Relaxed crystal structures

Zr2Ni2Ag (P4/mbm), relaxed in r2SCAN:
{"group": "P4/mbm", "cell": {"a": 7.095, "c": 3.271}, "sites": [["Zr", "4g", 0.1709, 0.6709, 0], ["Ni", "4h", 0.3749, 0.8749, 0.5], ["Ag", "2b", 0, 0, 0.5]]}

SrZr2Rh3 (P4/mmm), relaxed in r2SCAN:
{"group": "P4/mmm", "cell": {"a": 3.308, "c": 10.782}, "sites": [["Sr", "1a", 0, 0, 0], ["Zr", "2g", 0, 0, 0.3429], ["Rh", "1d", 0.5, 0.5, 0.5], ["Rh", "2h", 0.5, 0.5, 0.2166]]}
